Relaxed structures: P63/m Ba4Ta2O9(0001) on I-42d CuInS2(101)

4 cells of Ba4Ta2O9(0001) on 4 of CuInS2(101), with [1-100] along [010]; the film is strained by +4.6% and +2.1% in the plane and −3.6% along its normal. The learned potential PET-MAD placed the film on the substrate, for up to three pairs of terminations. DFT then relaxed up to 6 Å on each side of the interface, with the rest of the substrate held and the rest of the film rigid, and the same atoms of each slab alone.

The interface (48 Ba, 40 Cu, 40 In, 108 O, 80 S and 24 Ta atoms), relaxed in r2SCAN+rVV10:
340
Lattice="-10.9942 0 0 0 -12.3887 0 0 0 61.44" pbc="T T F"
S -9.641 -6.723 6.612
S -4.144 -6.723 6.612
S -6.893 -0.528 6.612
S -1.396 -0.528 6.612
S -6.635 -9.101 7.813
S -1.138 -9.101 7.813
S -9.383 -2.906 7.813
S -3.886 -2.906 7.813
In -7.855 -11.172 7.897
In -2.358 -11.172 7.897
In -10.604 -4.978 7.897
In -5.107 -4.978 7.897
In -8.228 -7.369 8.477
In -2.731 -7.369 8.477
In -10.977 -1.175 8.477
In -5.48 -1.175 8.477
S -9.729 -11.562 9.394
S -4.232 -11.562 9.394
S -6.98 -5.368 9.394
S -1.483 -5.368 9.394
Cu -5.6 -9.716 9.752
Cu -0.102 -9.716 9.752
Cu -8.348 -3.522 9.752
Cu -2.851 -3.522 9.752
S -9.757 -7.928 10.396
S -4.26 -7.928 10.396
S -7.009 -1.733 10.396
S -1.512 -1.733 10.396
Cu -8.227 -12.274 10.998
Cu -2.73 -12.274 10.998
Cu -10.976 -6.079 10.998
Cu -5.479 -6.079 10.998
S -6.885 -10.466 11.508
S -1.388 -10.466 11.508
S -9.634 -4.272 11.508
S -4.137 -4.272 11.508
In -8.246 -8.537 12.256
In -2.748 -8.537 12.256
In -5.497 -2.343 12.256
In 0 -2.343 12.256
S -6.712 -6.684 12.872
S -1.215 -6.684 12.872
S -9.46 -0.489 12.872
S -3.963 -0.489 12.872
In -5.497 -11.024 13.488
In 0 -11.024 13.488
In -8.246 -4.83 13.488
In -2.748 -4.83 13.488
S -9.62 -9.1 14.246
S -4.123 -9.1 14.246
S -6.871 -2.906 14.246
S -1.374 -2.906 14.246
Cu -5.497 -7.317 14.719
Cu 0 -7.317 14.719
Cu -8.246 -1.123 14.719
Cu -2.748 -1.123 14.719
S -7.031 -11.658 15.335
S -1.534 -11.658 15.335
S -9.78 -5.464 15.335
S -4.282 -5.464 15.335
Cu -8.246 -9.805 15.951
Cu -2.748 -9.805 15.951
Cu -5.497 -3.61 15.951
Cu 0 -3.61 15.951
S -6.871 -8.022 16.424
S -1.374 -8.022 16.424
S -9.62 -1.828 16.424
S -4.123 -1.828 16.424
In -5.497 -12.292 17.182
In 0 -12.292 17.182
In -8.246 -6.098 17.182
In -2.748 -6.098 17.182
S -9.46 -10.439 17.798
S -3.963 -10.439 17.798
S -6.712 -4.244 17.798
S -1.215 -4.244 17.798
In -5.497 -8.585 18.414
In 0 -8.585 18.414
In -8.246 -2.391 18.414
In -2.748 -2.391 18.414
S -9.62 -6.661 19.173
S -4.123 -6.661 19.173
S -6.871 -0.467 19.173
S -1.374 -0.467 19.173
Cu -8.246 -11.073 19.646
Cu -2.748 -11.073 19.646
Cu -5.497 -4.878 19.646
Cu 0 -4.878 19.646
S -7.031 -9.219 20.261
S -1.534 -9.219 20.261
S -9.78 -3.025 20.261
S -4.282 -3.025 20.261
Cu -8.246 -7.366 20.877
Cu -2.748 -7.366 20.877
Cu -5.497 -1.171 20.877
Cu 0 -1.171 20.877
S -9.62 -11.777 21.35
S -4.123 -11.777 21.35
S -6.871 -5.583 21.35
S -1.374 -5.583 21.35
In -5.497 -9.853 22.109
In 0 -9.853 22.109
In -8.246 -3.659 22.109
In -2.748 -3.659 22.109
S -9.46 -8 22.724
S -3.963 -8 22.724
S -6.712 -1.805 22.724
S -1.215 -1.805 22.724
In -8.246 -12.341 23.34
In -2.748 -12.341 23.34
In -5.497 -6.146 23.34
In 0 -6.146 23.34
S -6.871 -10.416 24.099
S -1.374 -10.416 24.099
S -9.62 -4.222 24.099
S -4.123 -4.222 24.099
Cu -8.246 -8.633 24.572
Cu -2.748 -8.633 24.572
Cu -5.497 -2.439 24.572
Cu 0 -2.439 24.572
S -7.031 -6.78 25.188
S -1.534 -6.78 25.188
S -9.78 -0.586 25.188
S -4.282 -0.586 25.188
Cu -10.976 -11.106 25.817
Cu -5.516 -11.136 25.803
Cu -8.207 -4.891 25.773
Cu -2.738 -4.92 25.847
S -4.184 -9.312 26.189
S -9.543 -9.375 26.326
S -1.31 -3.174 26.303
S -6.875 -3.102 26.28
In -10.858 -7.38 26.905
In -2.782 -1.315 27.017
In -8.246 -1.197 27.044
In -5.588 -7.484 27.114
S -4.184 -5.47 27.545
S -1.275 -11.797 27.609
S -6.761 -11.688 27.644
S -9.365 -5.564 27.657
In -2.849 -9.924 28.16
In -10.79 -3.605 28.276
In -8.314 -9.907 28.491
In -5.887 -3.797 28.493
S -1.526 -7.812 28.747
Cu -2.375 -5.543 28.742
Cu -10.593 -12.183 29.026
S -4.318 -1.779 28.979
Cu -5.096 -12.03 29.061
S -9.471 -1.721 29.12
S -6.816 -8.048 29.25
Cu -7.878 -6.034 29.238
Cu -0.086 -9.092 29.673
Cu -2.861 -3.14 29.765
S -4.041 -10.461 30.174
S -1.163 -4.347 30.191
S -9.76 -10.597 30.355
S -6.907 -4.552 30.54
Cu -5.67 -9.003 30.894
Ba -2.293 -0.39 31.524
Ba -2.566 -6.854 31.686
Cu -7.957 -3.555 32.16
O -5.452 -9.042 32.768
O -3.022 -2.416 32.92
O -3.897 -5.281 33.047
O -9.09 -2.183 33.027
O -0.301 -0.141 33.005
O -3.761 -11.544 33.145
O -2.585 -8.832 33.102
O -9.172 -8.166 33.06
O -0.507 -6.254 33.092
O -8.671 -5.233 33.11
O -8.428 -11.67 33.173
O -5.949 -3.133 33.151
Ba -0.177 -9.81 33.442
Ba -6.283 -6.526 33.37
Ba -6.097 -0.504 33.436
Ba -0.467 -3.563 33.462
Ta -4.033 -9.797 33.886
Ta -9.772 -6.6 33.866
Ta -4.246 -3.574 33.85
Ta -9.607 -0.547 33.86
Ba -7.874 -9.76 35.182
O -10.126 -11.402 35.344
O -5.306 -10.812 35.28
O -4.529 -8.301 35.289
O -10.749 -7.792 35.346
O -8.192 -6.931 35.331
O -2.702 -3.932 35.301
O -4.617 -2.069 35.335
O -10.731 -1.637 35.337
O -2.663 -10.224 35.404
Ba -2.329 -6.651 35.43
O -10.239 -5.148 35.4
O -5.288 -4.688 35.374
Ba -7.899 -3.59 35.404
O -8.15 -0.884 35.377
Ba -2.359 -0.511 35.392
Ta -4.198 -9.754 36.83
Ta -9.69 -6.656 36.832
Ta -4.204 -3.561 36.819
Ta -9.689 -0.459 36.831
Ba -0.534 -9.741 37.268
Ba -6.031 -6.643 37.268
Ba -0.534 -3.546 37.268
Ba -6.031 -0.449 37.268
O -8.431 -11.681 37.638
O -2.933 -8.584 37.638
O -8.431 -5.487 37.638
O -2.933 -2.39 37.638
O -0.336 -12.387 37.675
O -3.824 -11.411 37.669
O -5.833 -9.29 37.675
O -9.321 -8.314 37.669
O -0.336 -6.192 37.675
O -3.824 -5.216 37.669
O -5.833 -3.095 37.675
O -9.321 -2.119 37.669
Ba -7.866 -9.755 39.303
Ba -2.369 -6.657 39.303
Ba -7.866 -3.56 39.303
Ba -2.369 -0.463 39.303
O -6.403 -11.197 40.926
O -9.896 -10.219 40.934
O -0.906 -8.1 40.926
O -4.399 -7.122 40.934
O -6.403 -5.002 40.926
O -9.896 -4.025 40.934
O -0.906 -1.905 40.926
O -4.399 -0.928 40.934
O -1.802 -10.922 40.963
O -7.299 -7.825 40.963
O -1.802 -4.728 40.963
O -7.299 -1.63 40.963
Ba -4.2 -9.765 41.336
Ba -9.697 -6.668 41.336
Ba -4.2 -3.57 41.336
Ba -9.697 -0.473 41.336
Ta -0.539 -9.752 41.778
Ta -6.036 -6.655 41.778
Ta -0.539 -3.557 41.778
Ta -6.036 -0.46 41.778
O -4.96 -11.717 43.258
O -0.095 -11.245 43.258
Ba -7.845 -9.73 43.257
O -2.053 -9.374 43.256
O -10.457 -8.62 43.258
O -5.592 -8.148 43.258
Ba -2.348 -6.633 43.257
O -7.55 -6.277 43.256
O -4.96 -5.523 43.258
O -0.095 -5.05 43.258
Ba -7.845 -3.535 43.257
O -2.053 -3.18 43.256
O -10.457 -2.426 43.258
O -5.592 -1.953 43.258
Ba -2.348 -0.438 43.257
O -7.55 -0.083 43.256
Ta -0.538 -9.752 44.735
Ta -6.035 -6.655 44.735
Ta -0.538 -3.558 44.735
Ta -6.035 -0.461 44.735
Ba -4.202 -9.766 45.183
Ba -9.699 -6.669 45.183
Ba -4.202 -3.572 45.183
Ba -9.699 -0.474 45.183
O -1.803 -10.921 45.549
O -7.3 -7.824 45.549
O -1.803 -4.727 45.549
O -7.3 -1.63 45.549
O -6.406 -11.197 45.587
O -9.896 -10.219 45.583
O -0.908 -8.1 45.587
O -4.399 -7.122 45.583
O -6.406 -5.002 45.587
O -9.896 -4.024 45.583
O -0.908 -1.905 45.587
O -4.399 -0.927 45.583
Ba -7.866 -9.753 47.211
Ba -2.369 -6.656 47.211
Ba -7.866 -3.559 47.211
Ba -2.369 -0.462 47.211
O -3.822 -11.413 48.846
O -5.828 -9.294 48.829
O -9.319 -8.316 48.846
O -0.331 -6.196 48.829
O -3.822 -5.218 48.846
O -5.828 -3.099 48.829
O -9.319 -2.121 48.846
O -0.331 -0.002 48.829
O -8.427 -11.685 48.872
O -2.93 -8.587 48.872
O -8.427 -5.49 48.872
O -2.93 -2.393 48.872
Ba -0.531 -9.74 49.237
Ba -6.028 -6.642 49.237
Ba -0.531 -3.545 49.237
Ba -6.028 -0.448 49.237
Ta -4.196 -9.755 49.687
Ta -9.693 -6.658 49.687
Ta -4.196 -3.561 49.687
Ta -9.693 -0.463 49.687
Ba -7.869 -9.764 51.045
Ba -7.869 -3.57 51.045
O -5.336 -10.886 51.133
O -4.714 -8.262 51.149
O -5.336 -4.692 51.133
O -4.714 -2.068 51.149
O -10.065 -11.382 51.189
O -2.731 -10.122 51.197
O -10.769 -7.779 51.197
O -8.173 -7.072 51.172
O -10.065 -5.188 51.189
O -2.731 -3.927 51.197
O -10.769 -1.584 51.197
O -8.173 -0.878 51.172
Ba -2.419 -6.685 51.458
Ba -2.419 -0.49 51.458
Ta -4.26 -9.77 52.664
Ta -9.704 -6.688 52.671
Ta -4.26 -3.576 52.664
Ta -9.704 -0.493 52.671
Ba -5.933 -6.671 52.958
Ba -5.933 -0.477 52.958
Ba -0.744 -9.753 53.086
Ba -0.744 -3.559 53.086
O -3.851 -11.408 53.438
O -3.078 -8.564 53.436
O -3.851 -5.213 53.438
O -3.078 -2.37 53.436
O -0.275 -12.301 53.468
O -5.984 -9.324 53.498
O -9.392 -8.408 53.538
O -0.275 -6.107 53.468
O -5.984 -3.13 53.498
O -9.392 -2.214 53.538
O -8.353 -11.823 53.604
O -8.353 -5.628 53.604
Ba -7.917 -9.789 54.851
Ba -7.917 -3.594 54.851

The strained slab of P63/m Ba4Ta2O9(0001) alone (48 Ba, 108 O and 24 Ta atoms), relaxed in r2SCAN+rVV10:
180
Lattice="-10.9942 0 0 0 -12.3887 0 0 0 38.4" pbc="T T F"
Ba -2.4 -6.707 7.599
Ba -2.4 -0.512 7.599
O -3.86 -11.51 8.921
O -2.833 -8.726 8.86
O -3.86 -5.316 8.921
O -2.833 -2.532 8.86
O -8.523 -11.688 9.025
O -5.744 -9.211 8.979
O -9.333 -8.328 9.022
O -0.46 -6.232 8.965
O -8.523 -5.494 9.025
O -5.744 -3.017 8.979
O -9.333 -2.133 9.022
O -0.46 -0.037 8.965
Ba -6.2 -6.666 9.401
Ba -6.2 -0.473 9.401
Ba -0.422 -9.775 9.526
Ba -0.421 -3.581 9.526
Ta -4.185 -9.792 9.786
Ta -9.727 -6.685 9.797
Ta -4.184 -3.597 9.786
Ta -9.727 -0.49 9.797
Ba -7.894 -9.794 11.017
Ba -7.894 -3.6 11.018
O -10.174 -11.37 11.303
O -5.25 -10.881 11.254
O -2.651 -10.174 11.279
O -4.543 -8.287 11.262
O -10.808 -7.796 11.326
O -8.2 -7.045 11.271
O -10.174 -5.176 11.303
O -5.25 -4.687 11.254
O -2.651 -3.98 11.279
O -4.543 -2.092 11.262
O -10.807 -1.602 11.326
O -8.2 -0.85 11.271
Ba -2.336 -6.671 11.426
Ba -2.336 -0.477 11.427
Ta -4.175 -9.754 12.764
Ta -9.663 -6.665 12.779
Ta -4.175 -3.559 12.764
Ta -9.663 -0.471 12.779
Ba -0.506 -9.746 13.212
Ba -6.003 -6.649 13.212
Ba -0.506 -3.551 13.212
Ba -6.003 -0.454 13.212
O -8.403 -11.687 13.582
O -3.797 -11.416 13.613
O -5.806 -9.295 13.619
O -2.906 -8.59 13.582
O -9.294 -8.319 13.613
O -0.309 -6.198 13.619
O -8.403 -5.492 13.582
O -3.797 -5.222 13.613
O -5.806 -3.1 13.619
O -2.906 -2.395 13.582
O -9.294 -2.125 13.613
O -0.309 -0.003 13.619
Ba -7.839 -9.76 15.247
Ba -2.342 -6.663 15.247
Ba -7.839 -3.566 15.247
Ba -2.342 -0.468 15.247
O -6.376 -11.202 16.87
O -1.774 -10.927 16.907
O -9.868 -10.225 16.878
O -0.879 -8.105 16.87
O -7.271 -7.83 16.907
O -4.371 -7.128 16.878
O -6.376 -5.008 16.87
O -1.774 -4.733 16.907
O -9.868 -4.03 16.878
O -0.879 -1.911 16.87
O -7.271 -1.636 16.907
O -4.371 -0.933 16.878
Ba -4.173 -9.77 17.28
Ba -9.67 -6.673 17.28
Ba -4.173 -3.576 17.28
Ba -9.67 -0.479 17.28
Ta -0.512 -9.757 17.722
Ta -6.009 -6.66 17.722
Ta -0.512 -3.563 17.722
Ta -6.009 -0.466 17.722
O -4.932 -11.723 19.202
O -0.067 -11.25 19.202
Ba -7.817 -9.735 19.201
O -2.025 -9.38 19.2
O -10.429 -8.626 19.202
O -5.564 -8.153 19.202
Ba -2.32 -6.638 19.201
O -7.522 -6.282 19.2
O -4.932 -5.528 19.202
O -0.067 -5.056 19.202
Ba -7.817 -3.541 19.201
O -2.025 -3.185 19.2
O -10.429 -2.431 19.202
O -5.564 -1.958 19.202
Ba -2.32 -0.444 19.201
O -7.522 -0.088 19.2
Ta -0.511 -9.758 20.679
Ta -6.008 -6.66 20.679
Ta -0.511 -3.563 20.679
Ta -6.008 -0.466 20.679
Ba -4.175 -9.771 21.127
Ba -9.672 -6.674 21.127
Ba -4.175 -3.577 21.127
Ba -9.672 -0.48 21.127
O -6.378 -11.202 21.531
O -1.776 -10.927 21.493
O -9.869 -10.224 21.527
O -0.881 -8.105 21.531
O -7.273 -7.829 21.493
O -4.372 -7.127 21.527
O -6.378 -5.008 21.531
O -1.776 -4.732 21.493
O -9.869 -4.03 21.527
O -0.881 -1.911 21.531
O -7.273 -1.635 21.493
O -4.372 -0.933 21.527
Ba -7.838 -9.759 23.155
Ba -2.341 -6.661 23.155
Ba -7.838 -3.564 23.155
Ba -2.341 -0.467 23.155
O -8.4 -11.69 24.816
O -3.795 -11.418 24.79
O -5.801 -9.299 24.773
O -2.903 -8.593 24.816
O -9.292 -8.321 24.79
O -0.304 -6.202 24.773
O -8.4 -5.496 24.816
O -3.795 -5.224 24.79
O -5.801 -3.105 24.773
O -2.903 -2.398 24.816
O -9.292 -2.127 24.79
O -0.304 -0.007 24.773
Ba -0.503 -9.745 25.181
Ba -6 -6.648 25.181
Ba -0.503 -3.551 25.181
Ba -6 -0.453 25.181
Ta -4.168 -9.76 25.631
Ta -9.665 -6.663 25.631
Ta -4.168 -3.566 25.631
Ta -9.665 -0.469 25.631
Ba -7.842 -9.77 26.988
Ba -7.842 -3.575 26.988
O -10.038 -11.387 27.133
O -5.309 -10.892 27.076
O -2.703 -10.127 27.141
O -4.686 -8.268 27.093
O -10.742 -7.784 27.141
O -8.146 -7.078 27.116
O -10.038 -5.193 27.133
O -5.309 -4.697 27.076
O -2.703 -3.933 27.141
O -4.686 -2.073 27.093
O -10.742 -1.59 27.141
O -8.146 -0.883 27.116
Ba -2.392 -6.69 27.402
Ba -2.392 -0.496 27.402
Ta -4.232 -9.775 28.608
Ta -9.677 -6.693 28.615
Ta -4.232 -3.581 28.608
Ta -9.677 -0.498 28.615
Ba -5.905 -6.677 28.902
Ba -5.905 -0.482 28.902
Ba -0.717 -9.758 29.03
Ba -0.717 -3.564 29.03
O -0.248 -12.306 29.412
O -3.823 -11.413 29.381
O -5.957 -9.33 29.442
O -3.05 -8.569 29.38
O -0.248 -6.112 29.412
O -3.823 -5.219 29.381
O -5.957 -3.135 29.442
O -3.05 -2.375 29.38
O -8.325 -11.828 29.548
O -9.365 -8.414 29.482
O -8.325 -5.634 29.548
O -9.365 -2.219 29.482
Ba -7.89 -9.794 30.795
Ba -7.89 -3.6 30.795

The interface (48 Ba, 40 Cu, 40 In, 108 O, 80 S and 24 Ta atoms), relaxed in r2SCAN+rVV10:
340
Lattice="-10.9942 0 0 0 -12.3887 0 0 0 61.44" pbc="T T F"
S -9.529 -10.331 6.61
S -4.032 -10.331 6.61
S -6.781 -4.136 6.61
S -1.284 -4.136 6.61
Cu -5.503 -11.726 7.247
Cu -0.006 -11.726 7.247
Cu -8.252 -5.532 7.247
Cu -2.755 -5.532 7.247
Cu -10.684 -8.969 7.898
Cu -5.187 -8.969 7.898
Cu -7.936 -2.775 7.898
Cu -2.439 -2.775 7.898
S -9.752 -6.821 8.077
S -4.255 -6.821 8.077
S -7.004 -0.626 8.077
S -1.507 -0.626 8.077
In -8.35 -10.948 8.658
In -2.852 -10.948 8.658
In -5.601 -4.754 8.658
In -0.104 -4.754 8.658
S -6.77 -9.151 9.442
S -1.273 -9.151 9.442
S -9.519 -2.957 9.442
S -4.022 -2.957 9.442
In -8.245 -7.235 10.026
In -2.747 -7.235 10.026
In -10.993 -1.04 10.026
In -5.496 -1.04 10.026
S -9.6 -11.53 10.765
S -4.103 -11.53 10.765
S -6.851 -5.336 10.765
S -1.354 -5.336 10.765
Cu -10.981 -9.76 11.248
Cu -5.484 -9.76 11.248
Cu -8.233 -3.566 11.248
Cu -2.736 -3.566 11.248
S -9.78 -7.903 11.86
S -4.282 -7.903 11.86
S -7.031 -1.709 11.86
S -1.534 -1.709 11.86
Cu -8.246 -12.244 12.476
Cu -2.748 -12.244 12.476
Cu -5.497 -6.05 12.476
Cu 0 -6.05 12.476
S -6.871 -10.461 12.948
S -1.374 -10.461 12.948
S -9.62 -4.267 12.948
S -4.123 -4.267 12.948
In -8.246 -8.537 13.707
In -2.748 -8.537 13.707
In -5.497 -2.343 13.707
In 0 -2.343 13.707
S -6.712 -6.684 14.323
S -1.215 -6.684 14.323
S -9.46 -0.489 14.323
S -3.963 -0.489 14.323
In -5.497 -11.024 14.939
In 0 -11.024 14.939
In -8.246 -4.83 14.939
In -2.748 -4.83 14.939
S -9.62 -9.1 15.698
S -4.123 -9.1 15.698
S -6.871 -2.906 15.698
S -1.374 -2.906 15.698
Cu -5.497 -7.317 16.17
Cu 0 -7.317 16.17
Cu -8.246 -1.123 16.17
Cu -2.748 -1.123 16.17
S -7.031 -11.658 16.786
S -1.534 -11.658 16.786
S -9.78 -5.464 16.786
S -4.282 -5.464 16.786
Cu -8.246 -9.805 17.402
Cu -2.748 -9.805 17.402
Cu -5.497 -3.61 17.402
Cu 0 -3.61 17.402
S -6.871 -8.022 17.875
S -1.374 -8.022 17.875
S -9.62 -1.828 17.875
S -4.123 -1.828 17.875
In -5.497 -12.292 18.634
In 0 -12.292 18.634
In -8.246 -6.098 18.634
In -2.748 -6.098 18.634
S -9.46 -10.439 19.249
S -3.963 -10.439 19.249
S -6.712 -4.244 19.249
S -1.215 -4.244 19.249
In -5.497 -8.585 19.865
In 0 -8.585 19.865
In -8.246 -2.391 19.865
In -2.748 -2.391 19.865
S -9.62 -6.661 20.624
S -4.123 -6.661 20.624
S -6.871 -0.467 20.624
S -1.374 -0.467 20.624
Cu -8.246 -11.073 21.097
Cu -2.748 -11.073 21.097
Cu -5.497 -4.878 21.097
Cu 0 -4.878 21.097
S -7.031 -9.219 21.712
S -1.534 -9.219 21.712
S -9.78 -3.025 21.712
S -4.282 -3.025 21.712
Cu -8.246 -7.366 22.328
Cu -2.748 -7.366 22.328
Cu -5.497 -1.171 22.328
Cu 0 -1.171 22.328
S -9.62 -11.777 22.801
S -4.123 -11.777 22.801
S -6.871 -5.583 22.801
S -1.374 -5.583 22.801
In -5.497 -9.853 23.56
In 0 -9.853 23.56
In -8.246 -3.659 23.56
In -2.748 -3.659 23.56
S -9.46 -8 24.176
S -3.963 -8 24.176
S -6.712 -1.805 24.176
S -1.215 -1.805 24.176
In -8.246 -12.341 24.791
In -2.748 -12.341 24.791
In -5.497 -6.146 24.791
In 0 -6.146 24.791
S -6.915 -10.402 25.544
S -9.673 -4.184 25.522
S -4.139 -4.194 25.517
S -1.375 -10.425 25.557
Cu -8.406 -8.693 26.136
Cu -2.717 -8.579 26.055
Cu -5.542 -2.445 26.07
Cu -10.956 -2.318 26.065
S -7.162 -6.76 26.557
S -1.376 -6.821 26.693
S -4.274 -0.61 26.661
S -9.797 -0.436 26.682
Cu -2.656 -5.018 27.117
Cu -5.636 -11.223 27.269
Cu -8.404 -4.948 27.305
Cu -0.03 -10.924 27.415
S -7.258 -2.9 27.547
S -4.273 -9.404 27.561
S -1.381 -3.198 27.673
S -9.503 -9.355 27.995
In -5.786 -7.63 28.434
In -2.668 -1.218 28.476
In -2.071 -9.494 28.627
In -10.689 -7.331 28.637
S -4.221 -5.67 28.645
In -8.3 -0.818 28.685
In -5.317 -3.536 28.752
In -10.485 -3.388 29.227
S -1.273 -11.756 29.284
S -6.529 -11.678 29.331
S -9.27 -5.468 29.37
S -1.471 -7.863 30.266
S -4.061 -2.187 30.305
S -9.642 -1.603 30.536
S -6.712 -7.835 30.636
In -7.361 -10.143 31.152
Ba -3.735 -11.47 31.577
Ba -3.563 -5.344 31.63
O -5.936 -10.768 32.705
O -8.606 -10.531 32.73
O -5.628 -4.895 33.036
O -2.338 -10.031 33.11
O -8.562 -4.149 33.119
O -2.193 -3.793 33.056
O -3.072 -0.87 33.149
O -0.181 -7.899 33.191
O -3.077 -7.137 33.208
O -0.196 -1.613 33.165
O -7.543 -0.836 33.197
Ba -0.013 -11.435 33.349
O -7.765 -6.994 33.325
Ba -10.855 -5.306 33.446
Ba -5.444 -2.283 33.54
Ba -5.469 -8.225 33.691
Ta -1.808 -8.369 33.946
Ta -7.318 -5.281 33.916
Ta -1.808 -2.133 33.923
Ta -7.336 -11.573 33.965
Ba -9.162 -2.244 35.055
Ba -9.175 -8.267 35.219
O -8.826 -11.752 35.266
O -6.895 -9.939 35.346
O -6.128 -0.045 35.349
O -0.774 -9.477 35.406
O -1.362 -6.832 35.422
O -8.824 -5.567 35.445
O -6.829 -3.731 35.364
O -0.757 -3.227 35.392
O -3.336 -2.484 35.414
O -1.372 -0.602 35.428
Ba -3.47 -11.404 35.508
O -3.338 -8.69 35.467
O -6.163 -6.324 35.474
Ba -3.582 -5.218 35.495
Ta -7.271 -11.335 36.906
Ta -1.789 -8.253 36.897
Ta -7.289 -5.169 36.891
Ta -1.776 -2.065 36.889
Ba -10.947 -11.344 37.329
Ba -5.45 -8.247 37.329
Ba -10.947 -5.15 37.329
Ba -5.45 -2.052 37.329
O -5.648 -10.893 37.736
O -8.548 -10.188 37.699
O -2.16 -9.917 37.73
O -0.15 -7.796 37.736
O -3.05 -7.09 37.699
O -7.657 -6.82 37.73
O -5.648 -4.699 37.736
O -8.548 -3.993 37.699
O -2.16 -3.723 37.73
O -0.15 -1.602 37.736
O -3.05 -0.896 37.699
O -7.657 -0.625 37.73
Ba -3.615 -11.358 39.364
Ba -9.112 -8.261 39.364
Ba -3.615 -5.164 39.364
Ba -9.112 -2.067 39.364
O -1.585 -11.823 40.995
O -10.575 -9.703 40.987
O -4.182 -9.428 41.024
O -7.082 -8.726 40.995
O -5.078 -6.606 40.987
O -9.679 -6.331 41.024
O -1.585 -5.628 40.995
O -10.575 -3.509 40.987
O -4.182 -3.234 41.024
O -7.082 -2.531 40.995
O -5.078 -0.411 40.987
O -9.679 -0.137 41.024
Ba -7.281 -11.368 41.397
Ba -1.784 -8.271 41.397
Ba -7.281 -5.174 41.397
Ba -1.784 -2.077 41.397
Ta -10.942 -11.355 41.839
Ta -5.445 -8.258 41.839
Ta -10.942 -5.161 41.839
Ta -5.445 -2.064 41.839
Ba -3.636 -11.333 43.318
O -9.428 -10.978 43.316
O -1.024 -10.224 43.319
O -5.889 -9.751 43.319
Ba -9.133 -8.236 43.318
O -3.931 -7.88 43.316
O -6.521 -7.126 43.319
O -0.392 -6.654 43.319
Ba -3.636 -5.139 43.318
O -9.428 -4.783 43.316
O -1.024 -4.029 43.319
O -5.889 -3.557 43.319
Ba -9.133 -2.042 43.318
O -3.931 -1.686 43.316
O -6.521 -0.932 43.319
O -0.392 -0.459 43.319
Ta -10.943 -11.356 44.796
Ta -5.446 -8.258 44.796
Ta -10.943 -5.161 44.796
Ta -5.446 -2.064 44.796
Ba -7.279 -11.369 45.244
Ba -1.782 -8.272 45.244
Ba -7.279 -5.175 45.244
Ba -1.782 -2.078 45.244
O -1.585 -11.822 45.644
O -10.572 -9.703 45.648
O -4.181 -9.428 45.61
O -7.082 -8.725 45.644
O -5.075 -6.606 45.648
O -9.678 -6.33 45.61
O -1.585 -5.628 45.644
O -10.572 -3.509 45.648
O -4.181 -3.233 45.61
O -7.082 -2.531 45.644
O -5.075 -0.411 45.648
O -9.678 -0.136 45.61
Ba -3.615 -11.357 47.272
Ba -9.112 -8.26 47.272
Ba -3.615 -5.162 47.272
Ba -9.112 -2.065 47.272
O -5.653 -10.897 48.89
O -8.551 -10.191 48.933
O -2.162 -9.919 48.907
O -0.156 -7.8 48.89
O -3.054 -7.094 48.933
O -7.659 -6.822 48.907
O -5.653 -4.703 48.89
O -8.551 -3.997 48.933
O -2.162 -3.725 48.907
O -0.156 -1.606 48.89
O -3.054 -0.899 48.933
O -7.659 -0.627 48.907
Ba -10.95 -11.343 49.298
Ba -5.453 -8.246 49.298
Ba -10.95 -5.149 49.298
Ba -5.453 -2.051 49.298
Ta -7.285 -11.358 49.748
Ta -1.788 -8.261 49.748
Ta -7.285 -5.164 49.748
Ta -1.788 -2.067 49.748
Ba -9.109 -8.271 51.105
Ba -9.109 -2.076 51.105
O -8.805 -11.773 51.233
O -0.648 -9.393 51.194
O -1.27 -6.769 51.209
O -8.805 -5.579 51.233
O -0.648 -3.198 51.194
O -1.27 -0.574 51.209
O -6.913 -9.888 51.25
O -3.253 -8.628 51.258
O -6.209 -6.285 51.258
O -6.913 -3.694 51.25
O -3.253 -2.434 51.258
O -6.209 -0.091 51.258
Ba -3.565 -11.385 51.519
Ba -3.565 -5.191 51.519
Ta -7.274 -11.388 52.732
Ta -1.724 -8.276 52.725
Ta -7.274 -5.194 52.732
Ta -1.724 -2.082 52.725
Ba -0.051 -11.372 53.019
Ba -0.051 -5.178 53.019
Ba -5.24 -8.259 53.147
Ba -5.24 -2.065 53.147
O -5.709 -10.807 53.529
O -2.133 -9.914 53.498
O -2.906 -7.07 53.497
O -5.709 -4.613 53.529
O -2.133 -3.72 53.498
O -2.906 -0.876 53.497
O 0 -7.831 53.559
O -7.586 -6.915 53.599
O 0 -1.636 53.559
O -7.586 -0.72 53.599
O -8.626 -10.329 53.665
O -8.626 -4.135 53.665
Ba -9.061 -8.295 54.912
Ba -9.061 -2.101 54.912
